Relaxed structures from a DFT study of the etch step (*O)3Si(OH) + HF(g) → (*O)3SiF + H2O(g) (HF replacing OH, with a neighbouring group of the surface as the proton's relay) on α-quartz SiO2(10-10) with 7.6 vicinal silanols per nm²

They can include metastable forms, forms that only their symmetry keeps from distorting, and reference structures, such as a clean host or a free molecule. Many lattices were held, and may come from another functional. Learned potentials proposed many of the starting structures, and made any amorphous part.

A slab (1 F, 21 H, 70 O and 30 Si atoms), relaxed in r2SCAN+rVV10 with the first 50 atoms held:
122
Lattice="11.1211 0 0 0.9374 11.7659 0 0 0 25" pbc="T T F"
O 2.27 1.44 6
O 9.13 3.794 6
O 4.869 6.147 6
O 11.729 8.5 6
O 7.468 10.853 6
H 9.507 0.821 6.15
H 1.326 1.627 6.058
H 5.245 3.174 6.15
H 8.186 3.98 6.058
H 0.985 5.527 6.15
H 3.925 6.333 6.058
H 7.845 7.88 6.15
H 10.785 8.686 6.058
H 3.584 10.234 6.15
H 6.524 11.04 6.058
O 10.154 1.363 6.607
O 5.893 3.716 6.607
O 1.633 6.069 6.607
O 8.493 8.422 6.607
O 4.232 10.776 6.607
Si 2.844 0.477 7.166
Si 9.704 2.83 7.166
Si 5.443 5.183 7.166
Si 1.182 7.536 7.166
Si 8.042 9.889 7.166
O 4.239 1.069 7.729
O 11.099 3.422 7.729
O 6.838 5.776 7.729
O 2.577 8.129 7.729
O 9.437 10.482 7.729
O 1.736 0.404 8.335
O 8.596 2.757 8.335
O 4.335 5.111 8.335
O 11.195 7.464 8.335
O 6.935 9.817 8.335
O 6.589 1.14 8.897
O 2.328 3.493 8.897
O 9.188 5.846 8.897
O 4.928 8.199 8.897
O 11.788 10.553 8.897
Si 5.005 1.33 9.123
Si 0.744 3.684 9.123
Si 7.604 6.037 9.123
Si 3.343 8.39 9.123
Si 10.203 10.743 9.123
Si 8.002 1.723 9.425
Si 3.741 4.076 9.425
Si 10.601 6.429 9.425
Si 6.34 8.782 9.425
Si 2.079 11.135 9.425
O 0.485 5.19 9.649
O 9.006 0.483 9.653
O 4.745 2.835 9.651
O 7.343 7.543 9.655
O 3.086 9.898 9.653
O 4.462 0.288 10.237
O 11.326 2.637 10.231
O 7.063 4.985 10.214
O 2.791 7.345 10.218
O 9.622 9.69 10.199
O 0.925 0.149 10.821
O 7.805 2.505 10.822
O 3.558 4.868 10.816
O 10.387 7.211 10.815
O 6.114 9.558 10.82
Si 0.685 1.64 11.408
Si 7.52 3.992 11.397
Si 3.206 6.333 11.402
Si 10.024 8.678 11.386
Si 5.783 11.022 11.413
O 2.088 2.171 12.022
O 8.868 4.551 12.095
O 11.334 9.255 12.132
O 4.522 6.915 12.153
O 7.099 11.532 12.195
O 6.282 3.928 12.428
O 1.943 6.214 12.392
O 8.755 8.544 12.376
O 4.523 10.905 12.424
O 10.655 1.594 12.537
O 9.566 11.726 13.05
O 4.392 2.279 13.297
O 2.576 9.302 13.289
Si 7.084 0.225 13.418
Si 2.802 2.539 13.426
O 11.186 4.666 13.382
O 6.861 6.994 13.416
Si 9.599 4.89 13.504
Si 5.274 7.231 13.545
Si 0.996 9.577 13.499
Si 10.013 0.603 13.646
Si 5.817 2.968 13.644
Si 4.005 9.964 13.629
Si 1.529 5.292 13.666
Si 8.326 7.649 13.658
O 6.894 1.775 13.804
O 2.6 4.092 13.791
O 9.373 6.447 13.871
O 5.071 8.796 13.933
O 11.953 11.125 13.903
O 2.144 1.7 14.653
O 9.018 3.938 14.69
O 4.723 6.273 14.745
O 11.613 8.598 14.707
O 7.565 11.116 14.748
H 2.351 0.752 14.794
H 8.087 9.461 14.939
O 5.89 3.799 15.028
H 8.091 4.03 14.962
H 5.446 4.673 15.045
O 1.743 6.183 15.002
H 3.773 6.298 14.971
H 1.285 7.048 15.023
O 8.468 8.56 14.989
H 10.683 8.631 14.982
O 3.852 10.89 14.974
O 9.745 1.316 15.054
H 9.622 2.284 15.083
H 1.137 2.618 15.628
H 4.579 10.837 15.603
H 7.825 11.545 15.572
F 0.625 3.316 16.01

A slab (1 F, 21 H, 70 O and 30 Si atoms), relaxed in r2SCAN+rVV10 with the first 50 atoms held:
122
Lattice="11.1211 0 0 0.9374 11.7659 0 0 0 25" pbc="T T F"
O 2.27 1.44 6
O 9.13 3.794 6
O 4.869 6.147 6
O 11.729 8.5 6
O 7.468 10.853 6
H 9.507 0.821 6.15
H 1.326 1.627 6.058
H 5.245 3.174 6.15
H 8.186 3.98 6.058
H 0.985 5.527 6.15
H 3.925 6.333 6.058
H 7.845 7.88 6.15
H 10.785 8.686 6.058
H 3.584 10.234 6.15
H 6.524 11.04 6.058
O 10.154 1.363 6.607
O 5.893 3.716 6.607
O 1.633 6.069 6.607
O 8.493 8.422 6.607
O 4.232 10.776 6.607
Si 2.844 0.477 7.166
Si 9.704 2.83 7.166
Si 5.443 5.183 7.166
Si 1.182 7.536 7.166
Si 8.042 9.889 7.166
O 4.239 1.069 7.729
O 11.099 3.422 7.729
O 6.838 5.776 7.729
O 2.577 8.129 7.729
O 9.437 10.482 7.729
O 1.736 0.404 8.335
O 8.596 2.757 8.335
O 4.335 5.111 8.335
O 11.195 7.464 8.335
O 6.935 9.817 8.335
O 6.589 1.14 8.897
O 2.328 3.493 8.897
O 9.188 5.846 8.897
O 4.928 8.199 8.897
O 11.788 10.553 8.897
Si 5.005 1.33 9.123
Si 0.744 3.684 9.123
Si 7.604 6.037 9.123
Si 3.343 8.39 9.123
Si 10.203 10.743 9.123
Si 8.002 1.723 9.425
Si 3.741 4.076 9.425
Si 10.601 6.429 9.425
Si 6.34 8.782 9.425
Si 2.079 11.135 9.425
O 9.008 0.485 9.648
O 0.488 5.192 9.647
O 3.085 9.898 9.644
O 4.744 2.836 9.657
O 7.34 7.539 9.654
O 4.459 0.284 10.232
O 11.311 2.648 10.249
O 7.076 4.979 10.214
O 2.77 7.34 10.198
O 9.655 9.694 10.216
O 0.95 0.178 10.804
O 7.799 2.501 10.825
O 3.528 4.869 10.82
O 10.37 7.204 10.817
O 6.157 9.567 10.814
Si 0.638 1.631 11.43
Si 7.596 4.004 11.381
Si 3.175 6.345 11.395
Si 10.035 8.673 11.402
Si 5.655 10.979 11.414
O 8.996 4.536 12.003
O 1.961 2.282 12.121
O 4.478 6.922 12.154
O 11.353 9.181 12.187
O 4.301 10.751 12.235
O 1.891 6.268 12.373
O 8.743 8.582 12.37
O 6.8 11.526 12.408
O 10.606 1.468 12.546
O 6.459 4.016 12.516
O 8.399 0.112 12.867
O 4.4 2.504 13.09
Si 2.845 2.728 13.377
O 6.771 7.128 13.419
Si 6.921 0.262 13.48
O 11.175 4.719 13.483
Si 9.581 4.929 13.462
Si 5.177 7.359 13.547
F 2.535 11.733 13.536
Si 9.783 0.561 13.61
Si 8.26 7.705 13.64
Si 5.807 3.084 13.652
Si 1.504 5.408 13.688
O 2.415 9.33 13.674
Si 0.809 9.507 13.667
Si 3.835 10.146 13.672
O 2.602 4.235 13.831
O 9.262 6.457 13.826
O 6.718 1.793 13.943
O 4.906 8.897 13.892
O 11.389 10.951 14.111
H 1.848 0.771 14.152
O 8.932 3.973 14.623
O 2.415 1.797 14.699
O 4.663 6.384 14.762
O 11.381 8.445 14.784
H 9.296 2.322 14.907
O 7.667 11.134 14.862
O 9.508 1.369 14.974
O 5.731 3.908 15.035
H 8.051 4.193 14.958
H 5.32 4.803 15.009
O 1.701 6.271 15.036
H 3.725 6.444 15.021
H 10.445 8.514 15.049
O 8.466 8.571 14.996
H 8.132 9.495 14.979
O 4.307 11.047 14.988
H 3.113 1.263 15.123
H 1.164 7.097 15.101
H 5.068 10.633 15.411
H 8.08 11.564 15.622

A slab (1 F, 21 H, 70 O and 30 Si atoms), relaxed in r2SCAN+rVV10 with the first 50 atoms held:
122
Lattice="11.1211 0 0 0.9374 11.7659 0 0 0 25" pbc="T T F"
O 2.27 1.44 6
O 9.13 3.794 6
O 4.869 6.147 6
O 11.729 8.5 6
O 7.468 10.853 6
H 9.507 0.821 6.15
H 1.326 1.627 6.058
H 5.245 3.174 6.15
H 8.186 3.98 6.058
H 0.985 5.527 6.15
H 3.925 6.333 6.058
H 7.845 7.88 6.15
H 10.785 8.686 6.058
H 3.584 10.234 6.15
H 6.524 11.04 6.058
O 10.154 1.363 6.607
O 5.893 3.716 6.607
O 1.633 6.069 6.607
O 8.493 8.422 6.607
O 4.232 10.776 6.607
Si 2.844 0.477 7.166
Si 9.704 2.83 7.166
Si 5.443 5.183 7.166
Si 1.182 7.536 7.166
Si 8.042 9.889 7.166
O 4.239 1.069 7.729
O 11.099 3.422 7.729
O 6.838 5.776 7.729
O 2.577 8.129 7.729
O 9.437 10.482 7.729
O 1.736 0.404 8.335
O 8.596 2.757 8.335
O 4.335 5.111 8.335
O 11.195 7.464 8.335
O 6.935 9.817 8.335
O 6.589 1.14 8.897
O 2.328 3.493 8.897
O 9.188 5.846 8.897
O 4.928 8.199 8.897
O 11.788 10.553 8.897
Si 5.005 1.33 9.123
Si 0.744 3.684 9.123
Si 7.604 6.037 9.123
Si 3.343 8.39 9.123
Si 10.203 10.743 9.123
Si 8.002 1.723 9.425
Si 3.741 4.076 9.425
Si 10.601 6.429 9.425
Si 6.34 8.782 9.425
Si 2.079 11.135 9.425
O 9.007 0.485 9.648
O 0.489 5.192 9.647
O 3.085 9.897 9.644
O 4.744 2.836 9.657
O 7.34 7.539 9.654
O 4.456 0.283 10.228
O 11.31 2.648 10.249
O 7.079 4.979 10.215
O 2.77 7.34 10.199
O 9.657 9.694 10.217
O 0.948 0.177 10.804
O 7.8 2.501 10.825
O 3.53 4.869 10.82
O 10.371 7.204 10.817
O 6.156 9.566 10.814
Si 0.636 1.631 11.431
Si 7.603 4.005 11.381
Si 3.18 6.346 11.395
Si 10.038 8.674 11.403
Si 5.653 10.979 11.411
O 9.005 4.537 11.999
O 1.959 2.281 12.122
O 4.487 6.922 12.148
O 11.356 9.181 12.19
O 4.297 10.753 12.229
O 1.902 6.265 12.379
O 8.745 8.583 12.37
O 6.797 11.53 12.404
O 10.604 1.466 12.546
O 6.472 4.02 12.521
O 8.395 0.111 12.872
O 4.405 2.513 13.07
Si 2.851 2.725 13.375
O 6.775 7.132 13.426
Si 6.916 0.263 13.48
O 11.18 4.72 13.483
Si 9.587 4.929 13.459
Si 5.18 7.362 13.544
F 2.534 11.729 13.541
Si 9.78 0.56 13.612
Si 5.807 3.087 13.649
Si 8.265 7.705 13.641
Si 1.509 5.406 13.692
O 2.415 9.331 13.68
Si 0.809 9.507 13.67
Si 3.834 10.15 13.668
O 2.601 4.228 13.84
O 9.267 6.458 13.823
O 6.711 1.792 13.947
O 4.907 8.901 13.884
O 11.387 10.951 14.114
H 1.85 0.774 14.151
O 8.935 3.975 14.619
O 2.441 1.784 14.694
O 4.66 6.389 14.758
O 11.38 8.446 14.787
H 9.297 2.323 14.908
O 7.652 11.132 14.859
O 9.506 1.37 14.976
O 5.719 3.907 15.033
H 8.058 4.203 14.959
H 5.308 4.802 15.006
O 1.703 6.272 15.039
H 3.722 6.454 15.019
O 8.477 8.573 14.996
H 8.138 9.494 14.981
O 4.326 11.055 14.976
H 3.135 1.22 15.089
H 1.164 7.098 15.101
H 10.443 8.516 15.051
H 5.104 10.653 15.379
H 8.047 11.567 15.626

A slab (1 F, 21 H, 70 O and 30 Si atoms), relaxed in r2SCAN+rVV10 with the first 50 atoms held:
122
Lattice="11.1211 0 0 0.9374 11.7659 0 0 0 25" pbc="T T F"
O 2.27 1.44 6
O 9.13 3.794 6
O 4.869 6.147 6
O 11.729 8.5 6
O 7.468 10.853 6
H 9.507 0.821 6.15
H 1.326 1.627 6.058
H 5.245 3.174 6.15
H 8.186 3.98 6.058
H 0.985 5.527 6.15
H 3.925 6.333 6.058
H 7.845 7.88 6.15
H 10.785 8.686 6.058
H 3.584 10.234 6.15
H 6.524 11.04 6.058
O 10.154 1.363 6.607
O 5.893 3.716 6.607
O 1.633 6.069 6.607
O 8.493 8.422 6.607
O 4.232 10.776 6.607
Si 2.844 0.477 7.166
Si 9.704 2.83 7.166
Si 5.443 5.183 7.166
Si 1.182 7.536 7.166
Si 8.042 9.889 7.166
O 4.239 1.069 7.729
O 11.099 3.422 7.729
O 6.838 5.776 7.729
O 2.577 8.129 7.729
O 9.437 10.482 7.729
O 1.736 0.404 8.335
O 8.596 2.757 8.335
O 4.335 5.111 8.335
O 11.195 7.464 8.335
O 6.935 9.817 8.335
O 6.589 1.14 8.897
O 2.328 3.493 8.897
O 9.188 5.846 8.897
O 4.928 8.199 8.897
O 11.788 10.553 8.897
Si 5.005 1.33 9.123
Si 0.744 3.684 9.123
Si 7.604 6.037 9.123
Si 3.343 8.39 9.123
Si 10.203 10.743 9.123
Si 8.002 1.723 9.425
Si 3.741 4.076 9.425
Si 10.601 6.429 9.425
Si 6.34 8.782 9.425
Si 2.079 11.135 9.425
O 0.484 5.19 9.648
O 3.087 9.899 9.635
O 9.008 0.485 9.652
O 4.742 2.834 9.662
O 7.339 7.538 9.655
O 4.455 0.277 10.211
O 7.063 4.974 10.201
O 2.752 7.342 10.194
O 9.634 9.696 10.208
O 0.224 2.65 10.274
O 0.955 0.165 10.81
O 7.795 2.497 10.827
O 3.544 4.886 10.816
O 10.36 7.206 10.815
O 6.187 9.572 10.815
Si 7.544 3.996 11.38
Si 3.147 6.35 11.4
Si 9.992 8.669 11.395
Si 5.645 10.976 11.392
Si 0.617 1.604 11.456
O 8.915 4.545 12.047
O 4.402 6.987 12.19
O 11.282 9.204 12.203
O 4.274 10.733 12.157
O 1.891 2.196 12.262
O 8.686 8.559 12.342
O 1.848 6.217 12.352
O 6.759 11.568 12.408
O 10.517 1.398 12.493
O 6.356 3.987 12.459
O 8.342 0.048 13.047
O 4.33 2.481 13.188
Si 6.837 0.301 13.52
Si 2.769 2.657 13.523
O 11.092 4.757 13.512
Si 9.498 4.949 13.502
O 6.668 7.242 13.462
Si 5.069 7.471 13.587
Si 8.183 7.741 13.642
Si 3.684 10.242 13.594
Si 9.78 0.543 13.653
Si 5.741 3.112 13.66
Si 1.45 5.396 13.688
O 2.364 9.233 13.655
Si 0.77 9.486 13.676
F 2.684 11.568 13.696
O 2.505 4.196 13.874
O 9.14 6.468 13.87
O 4.8 9.016 13.924
O 6.694 1.841 13.964
O 11.428 10.955 14.141
O 8.872 3.978 14.662
O 4.573 6.478 14.795
O 11.305 8.441 14.791
O 2.569 1.814 14.929
H 9.339 2.352 14.914
O 4.539 11.145 14.948
O 7.38 11.196 14.898
H 3.332 0.347 14.993
O 9.625 1.419 14.997
O 5.737 3.997 15.009
H 7.976 4.166 14.98
H 5.297 4.878 14.991
O 1.659 6.286 15.02
H 3.627 6.504 15.035
O 8.438 8.642 14.975
H 8.029 9.527 14.987
H 5.507 11.009 15.035
H 1.664 1.551 15.139
H 1.108 7.101 15.088
H 10.371 8.538 15.052
H 7.74 11.601 15.698

A slab (1 F, 21 H, 70 O and 30 Si atoms), relaxed in r2SCAN+rVV10 with the first 50 atoms held:
122
Lattice="11.1211 0 0 0.9374 11.7659 0 0 0 25" pbc="T T F"
O 2.27 1.44 6
O 9.13 3.794 6
O 4.869 6.147 6
O 11.729 8.5 6
O 7.468 10.853 6
H 9.507 0.821 6.15
H 1.326 1.627 6.058
H 5.245 3.174 6.15
H 8.186 3.98 6.058
H 0.985 5.527 6.15
H 3.925 6.333 6.058
H 7.845 7.88 6.15
H 10.785 8.686 6.058
H 3.584 10.234 6.15
H 6.524 11.04 6.058
O 10.154 1.363 6.607
O 5.893 3.716 6.607
O 1.633 6.069 6.607
O 8.493 8.422 6.607
O 4.232 10.776 6.607
Si 2.844 0.477 7.166
Si 9.704 2.83 7.166
Si 5.443 5.183 7.166
Si 1.182 7.536 7.166
Si 8.042 9.889 7.166
O 4.239 1.069 7.729
O 11.099 3.422 7.729
O 6.838 5.776 7.729
O 2.577 8.129 7.729
O 9.437 10.482 7.729
O 1.736 0.404 8.335
O 8.596 2.757 8.335
O 4.335 5.111 8.335
O 11.195 7.464 8.335
O 6.935 9.817 8.335
O 6.589 1.14 8.897
O 2.328 3.493 8.897
O 9.188 5.846 8.897
O 4.928 8.199 8.897
O 11.788 10.553 8.897
Si 5.005 1.33 9.123
Si 0.744 3.684 9.123
Si 7.604 6.037 9.123
Si 3.343 8.39 9.123
Si 10.203 10.743 9.123
Si 8.002 1.723 9.425
Si 3.741 4.076 9.425
Si 10.601 6.429 9.425
Si 6.34 8.782 9.425
Si 2.079 11.135 9.425
O 9.01 0.485 9.649
O 4.748 2.837 9.645
O 3.087 9.9 9.644
O 0.484 5.189 9.65
O 7.339 7.54 9.662
O 0.222 2.638 10.237
O 7.085 4.976 10.209
O 2.798 7.337 10.218
O 9.604 9.683 10.185
O 4.466 0.301 10.26
O 0.941 0.156 10.82
O 7.803 2.498 10.827
O 3.577 4.868 10.817
O 10.359 7.195 10.815
O 6.088 9.565 10.818
Si 0.766 1.656 11.393
Si 7.594 4.005 11.382
Si 3.242 6.342 11.405
Si 10.046 8.68 11.367
Si 5.743 11.017 11.445
O 2.179 2.189 11.975
O 8.991 4.519 12.021
O 11.405 9.242 12.012
O 4.563 6.911 12.146
O 7.092 11.496 12.216
O 1.993 6.181 12.413
O 8.827 8.578 12.423
O 6.422 4.023 12.483
O 4.524 10.933 12.497
O 10.814 1.646 12.597
O 8.717 0.048 12.749
O 2.692 9.273 13.039
O 4.512 2.366 13.201
Si 7.215 0.257 13.273
Si 1.141 9.527 13.348
Si 2.919 2.512 13.376
O 11.235 4.642 13.431
O 6.876 7.062 13.403
Si 10.064 0.554 13.52
Si 9.645 4.862 13.466
Si 5.929 3.003 13.628
Si 5.279 7.242 13.559
O 6.98 1.78 13.727
Si 1.588 5.261 13.682
Si 8.36 7.646 13.667
O 2.603 4.018 13.846
O 9.362 6.399 13.847
Si 4.016 10.019 13.774
O 11.95 11.059 13.789
O 5 8.753 14.04
O 2.583 1.444 14.558
O 9.044 3.875 14.626
O 11.768 8.528 14.557
O 4.786 6.186 14.711
O 7.956 11.15 14.684
H 1.699 1.13 14.772
H 6.256 11.111 14.836
H 9.463 2.159 14.936
H 8.139 4.027 14.943
H 10.861 8.611 14.887
O 5.285 11.077 14.95
H 3.973 0.21 15.017
O 9.692 1.206 14.952
O 1.791 6.13 15.033
H 3.857 6.235 15.001
H 1.394 7.03 14.999
O 8.541 8.501 15.031
H 8.255 9.43 14.975
F 3.097 10.531 15.004
O 5.989 3.758 15.057
H 5.548 4.637 15.078
H 8.401 11.583 15.427

A slab (1 F, 21 H, 70 O and 30 Si atoms), relaxed in r2SCAN+rVV10 with the first 50 atoms held:
122
Lattice="11.1211 0 0 0.9374 11.7659 0 0 0 25" pbc="T T F"
O 2.27 1.44 6
O 9.13 3.794 6
O 4.869 6.147 6
O 11.729 8.5 6
O 7.468 10.853 6
H 9.507 0.821 6.15
H 1.326 1.627 6.058
H 5.245 3.174 6.15
H 8.186 3.98 6.058
H 0.985 5.527 6.15
H 3.925 6.333 6.058
H 7.845 7.88 6.15
H 10.785 8.686 6.058
H 3.584 10.234 6.15
H 6.524 11.04 6.058
O 10.154 1.363 6.607
O 5.893 3.716 6.607
O 1.633 6.069 6.607
O 8.493 8.422 6.607
O 4.232 10.776 6.607
Si 2.844 0.477 7.166
Si 9.704 2.83 7.166
Si 5.443 5.183 7.166
Si 1.182 7.536 7.166
Si 8.042 9.889 7.166
O 4.239 1.069 7.729
O 11.099 3.422 7.729
O 6.838 5.776 7.729
O 2.577 8.129 7.729
O 9.437 10.482 7.729
O 1.736 0.404 8.335
O 8.596 2.757 8.335
O 4.335 5.111 8.335
O 11.195 7.464 8.335
O 6.935 9.817 8.335
O 6.589 1.14 8.897
O 2.328 3.493 8.897
O 9.188 5.846 8.897
O 4.928 8.199 8.897
O 11.788 10.553 8.897
Si 5.005 1.33 9.123
Si 0.744 3.684 9.123
Si 7.604 6.037 9.123
Si 3.343 8.39 9.123
Si 10.203 10.743 9.123
Si 8.002 1.723 9.425
Si 3.741 4.076 9.425
Si 10.601 6.429 9.425
Si 6.34 8.782 9.425
Si 2.079 11.135 9.425
O 4.748 2.837 9.647
O 9.003 0.482 9.653
O 0.486 5.19 9.652
O 7.342 7.542 9.656
O 3.085 9.897 9.654
O 4.472 0.291 10.248
O 11.288 2.627 10.203
O 7.079 4.987 10.224
O 2.791 7.343 10.216
O 9.641 9.689 10.207
O 0.932 0.153 10.819
O 7.801 2.505 10.825
O 3.557 4.863 10.815
O 10.395 7.21 10.817
O 6.106 9.559 10.819
Si 0.686 1.652 11.385
Si 7.57 4.001 11.398
Si 3.225 6.334 11.393
Si 10.06 8.683 11.392
Si 5.793 11.023 11.425
O 2.08 2.261 11.927
O 8.953 4.538 12.052
O 4.564 6.894 12.113
O 11.385 9.241 12.129
O 7.119 11.509 12.202
O 1.978 6.231 12.407
O 8.798 8.565 12.394
O 10.694 1.593 12.548
O 6.385 3.983 12.492
O 4.553 10.921 12.463
O 9.596 11.751 13
O 4.422 2.306 13.126
Si 2.825 2.524 13.338
O 2.61 9.308 13.338
Si 7.12 0.216 13.406
O 11.242 4.643 13.414
O 6.909 6.962 13.369
Si 9.656 4.89 13.47
Si 5.322 7.207 13.503
Si 1.023 9.563 13.515
Si 10.039 0.596 13.642
Si 5.818 2.955 13.6
Si 8.358 7.638 13.646
Si 4.055 9.95 13.648
Si 1.593 5.276 13.663
O 6.888 1.763 13.796
O 2.664 4.081 13.772
O 9.42 6.442 13.84
O 5.118 8.765 13.881
O 11.927 11.094 13.94
O 2.182 1.534 14.424
O 9.053 3.943 14.659
O 4.773 6.24 14.701
O 11.645 8.552 14.701
O 7.657 11.114 14.759
H 8.137 4.073 14.941
O 9.719 1.324 15.037
H 9.526 2.281 15.005
O 5.764 3.707 15.041
H 5.37 4.608 15.034
O 1.783 6.139 15.023
H 3.831 6.296 14.951
H 1.329 7.008 15.041
O 8.464 8.516 15
H 10.72 8.595 14.991
H 8.081 9.417 14.954
F 4.02 10.752 15.005
H 2.725 1.392 15.226
H 8.056 11.484 15.557
H 4.688 0.609 15.936
H 4.814 2.137 16.147
O 4.226 1.379 16.289

A slab (1 F, 21 H, 70 O and 30 Si atoms), relaxed in r2SCAN+rVV10 with the first 50 atoms held:
122
Lattice="11.1211 0 0 0.9374 11.7659 0 0 0 25" pbc="T T F"
O 2.27 1.44 6
O 9.13 3.794 6
O 4.869 6.147 6
O 11.729 8.5 6
O 7.468 10.853 6
H 9.507 0.821 6.15
H 1.326 1.627 6.058
H 5.245 3.174 6.15
H 8.186 3.98 6.058
H 0.985 5.527 6.15
H 3.925 6.333 6.058
H 7.845 7.88 6.15
H 10.785 8.686 6.058
H 3.584 10.234 6.15
H 6.524 11.04 6.058
O 10.154 1.363 6.607
O 5.893 3.716 6.607
O 1.633 6.069 6.607
O 8.493 8.422 6.607
O 4.232 10.776 6.607
Si 2.844 0.477 7.166
Si 9.704 2.83 7.166
Si 5.443 5.183 7.166
Si 1.182 7.536 7.166
Si 8.042 9.889 7.166
O 4.239 1.069 7.729
O 11.099 3.422 7.729
O 6.838 5.776 7.729
O 2.577 8.129 7.729
O 9.437 10.482 7.729
O 1.736 0.404 8.335
O 8.596 2.757 8.335
O 4.335 5.111 8.335
O 11.195 7.464 8.335
O 6.935 9.817 8.335
O 6.589 1.14 8.897
O 2.328 3.493 8.897
O 9.188 5.846 8.897
O 4.928 8.199 8.897
O 11.788 10.553 8.897
Si 5.005 1.33 9.123
Si 0.744 3.684 9.123
Si 7.604 6.037 9.123
Si 3.343 8.39 9.123
Si 10.203 10.743 9.123
Si 8.002 1.723 9.425
Si 3.741 4.076 9.425
Si 10.601 6.429 9.425
Si 6.34 8.782 9.425
Si 2.079 11.135 9.425
O 9.006 0.483 9.651
O 4.748 2.836 9.653
O 0.483 5.189 9.651
O 7.344 7.542 9.655
O 3.082 9.895 9.654
O 4.41 0.275 10.19
O 11.316 2.64 10.232
O 7.055 4.982 10.208
O 2.788 7.342 10.222
O 9.659 9.7 10.226
O 0.933 0.154 10.82
O 7.817 2.506 10.822
O 3.541 4.855 10.819
O 10.42 7.224 10.818
O 6.127 9.566 10.815
Si 0.616 1.625 11.414
Si 7.526 3.993 11.387
Si 3.2 6.323 11.403
Si 10.064 8.687 11.412
Si 5.746 11.032 11.381
O 1.941 2.189 12.148
O 8.885 4.574 12.058
O 4.528 6.883 12.14
O 7.05 11.638 12.116
O 11.365 9.264 12.194
O 10.485 1.504 12.436
O 6.321 3.918 12.447
O 1.943 6.189 12.406
O 8.779 8.55 12.38
O 4.482 10.89 12.371
O 4.341 2.361 13.223
O 9.428 11.661 13.235
O 11.155 4.64 13.431
O 6.873 6.992 13.402
Si 6.918 0.182 13.472
Si 2.761 2.55 13.494
Si 9.571 4.916 13.482
Si 5.283 7.238 13.523
O 2.582 9.403 13.47
Si 9.903 0.585 13.632
Si 5.777 2.978 13.647
Si 0.989 9.618 13.587
Si 1.494 5.306 13.693
Si 8.325 7.672 13.664
Si 4.067 10.028 13.684
O 6.786 1.738 13.874
O 2.528 4.088 13.913
O 9.375 6.462 13.873
O 5.086 8.794 13.873
O 11.871 11.167 13.982
O 8.917 3.958 14.645
O 2.34 1.557 14.703
O 4.729 6.288 14.733
O 7.33 10.991 14.686
O 11.569 8.639 14.777
H 9.353 2.396 14.871
H 7.998 4.108 14.927
H 2.978 0.067 14.993
O 9.755 1.493 14.979
O 5.847 3.827 15.02
H 5.407 4.705 15.028
O 1.646 6.212 15.022
H 3.795 6.358 14.998
H 1.193 7.082 15.039
O 8.477 8.566 15.001
H 10.629 8.679 15.026
H 8.043 9.447 15.003
O 4.309 10.927 15.002
H 6.393 11.04 14.954
H 1.695 1.809 15.407
H 10.871 1.722 15.959
F 0.536 1.957 16.489

A slab (1 F, 21 H, 70 O and 30 Si atoms), relaxed in r2SCAN+rVV10 with the first 50 atoms held:
122
Lattice="11.1211 0 0 0.9374 11.7659 0 0 0 25" pbc="T T F"
O 2.27 1.44 6
O 9.13 3.794 6
O 4.869 6.147 6
O 11.729 8.5 6
O 7.468 10.853 6
H 9.507 0.821 6.15
H 1.326 1.627 6.058
H 5.245 3.174 6.15
H 8.186 3.98 6.058
H 0.985 5.527 6.15
H 3.925 6.333 6.058
H 7.845 7.88 6.15
H 10.785 8.686 6.058
H 3.584 10.234 6.15
H 6.524 11.04 6.058
O 10.154 1.363 6.607
O 5.893 3.716 6.607
O 1.633 6.069 6.607
O 8.493 8.422 6.607
O 4.232 10.776 6.607
Si 2.844 0.477 7.166
Si 9.704 2.83 7.166
Si 5.443 5.183 7.166
Si 1.182 7.536 7.166
Si 8.042 9.889 7.166
O 4.239 1.069 7.729
O 11.099 3.422 7.729
O 6.838 5.776 7.729
O 2.577 8.129 7.729
O 9.437 10.482 7.729
O 1.736 0.404 8.335
O 8.596 2.757 8.335
O 4.335 5.111 8.335
O 11.195 7.464 8.335
O 6.935 9.817 8.335
O 6.589 1.14 8.897
O 2.328 3.493 8.897
O 9.188 5.846 8.897
O 4.928 8.199 8.897
O 11.788 10.553 8.897
Si 5.005 1.33 9.123
Si 0.744 3.684 9.123
Si 7.604 6.037 9.123
Si 3.343 8.39 9.123
Si 10.203 10.743 9.123
Si 8.002 1.723 9.425
Si 3.741 4.076 9.425
Si 10.601 6.429 9.425
Si 6.34 8.782 9.425
Si 2.079 11.135 9.425
O 4.747 2.836 9.649
O 0.487 5.191 9.65
O 9.005 0.481 9.655
O 7.341 7.542 9.657
O 3.083 9.896 9.655
O 4.447 0.283 10.229
O 11.306 2.633 10.214
O 7.074 4.986 10.223
O 2.807 7.347 10.224
O 9.615 9.686 10.197
O 0.94 0.156 10.821
O 7.811 2.501 10.823
O 3.564 4.872 10.816
O 10.379 7.199 10.816
O 6.122 9.566 10.821
Si 0.683 1.651 11.395
Si 7.544 3.988 11.398
Si 3.233 6.341 11.408
Si 10.031 8.671 11.376
Si 5.825 11.043 11.411
O 2.065 2.23 12.001
O 8.914 4.529 12.073
O 11.371 9.245 12.07
O 7.181 11.608 12.09
O 4.554 6.905 12.163
O 1.96 6.246 12.394
O 8.797 8.536 12.404
O 10.622 1.583 12.498
O 6.343 3.926 12.465
O 4.625 10.938 12.499
O 4.4 2.303 13.231
O 2.623 9.265 13.235
O 9.575 11.721 13.195
Si 7.064 0.202 13.429
Si 2.809 2.56 13.409
O 11.226 4.639 13.387
O 6.889 7.019 13.449
Si 1.043 9.543 13.431
Si 9.635 4.853 13.485
Si 10.076 0.574 13.634
Si 5.297 7.242 13.561
Si 5.816 2.961 13.653
Si 1.559 5.303 13.652
Si 8.37 7.634 13.686
Si 4.019 9.976 13.651
O 2.642 4.123 13.775
O 0.901 11.099 13.817
O 6.854 1.737 13.862
O 9.382 6.395 13.88
O 5.077 8.798 13.952
O 2.167 1.712 14.611
O 9.092 3.851 14.66
O 11.642 8.59 14.65
O 7.532 10.988 14.66
H 2.501 0.808 14.759
O 4.749 6.273 14.756
H 10.714 8.653 14.941
O 5.868 3.783 15.041
H 8.174 3.937 14.96
O 1.723 6.169 15.012
H 3.804 6.298 14.989
H 1.276 7.041 15.021
O 8.585 8.526 15.02
H 8.19 9.423 15.008
O 3.865 10.908 14.977
O 10.047 1.284 15.095
H 9.781 2.226 15.119
H 5.444 4.667 15.051
H 6.708 11.19 15.116
H 3.096 10.856 15.573
H 0.161 0.502 16.056
F 1.685 11.671 16.508
